Relaxed crystal structures

MnAlOF5 (Pc), relaxed in r2SCAN+U:
{"group": "Pc", "cell": {"a": 7.034, "b": 4.796, "c": 5.006, "beta": 86.14}, "sites": [["Mn", "2a", 0, 0.7749, 0], ["Al", "2a", 0.5042, 0.7501, -0.0051], ["O", "2a", 0.944, 0.9284, 0.3145], ["F", "2a", 0.0657, 0.5652, 0.6814], ["F", "2a", 0.2577, 0.8667, -0.0003], ["F", "2a", 0.7509, 0.6375, -0.0106], ["F", "2a", 0.5551, 0.0465, 0.1972], ["F", "2a", 0.4519, 0.4541, 0.7921]]}

MnPd2F6 (P21), relaxed in r2SCAN+U:
{"group": "P2_1", "cell": {"a": 6.534, "b": 4.615, "c": 8.312, "beta": 101.36}, "sites": [["Mn", "2a", 0.4229, 0, 0.6597], ["Pd", "2a", 0.9165, -0.0012, 0.6607], ["Pd", "2a", 0.2552, -0.0026, 0.0128], ["F", "2a", 0.205, 0.2163, 0.7751], ["F", "2a", 0.6886, 0.2453, 0.7637], ["F", "2a", 0.0271, 0.2551, 0.1088], ["F", "2a", 0.5235, 0.2694, 0.1181], ["F", "2a", 0.8475, 0.2697, 0.4433], ["F", "2a", 0.3677, 0.2685, 0.4532]]}

MnPd2F6 (Pnnm), relaxed in r2SCAN+U:
{"group": "Pnnm", "cell": {"a": 4.967, "b": 14.941, "c": 3.329}, "sites": [["Mn", "2a", 0, 0, 0], ["Pd", "4g", 0.0001, 0.3353, 0], ["F", "4g", 0.2961, 0.0973, 0], ["F", "4g", 0.3102, 0.4379, 0], ["F", "4g", 0.6995, 0.2315, 0]]}
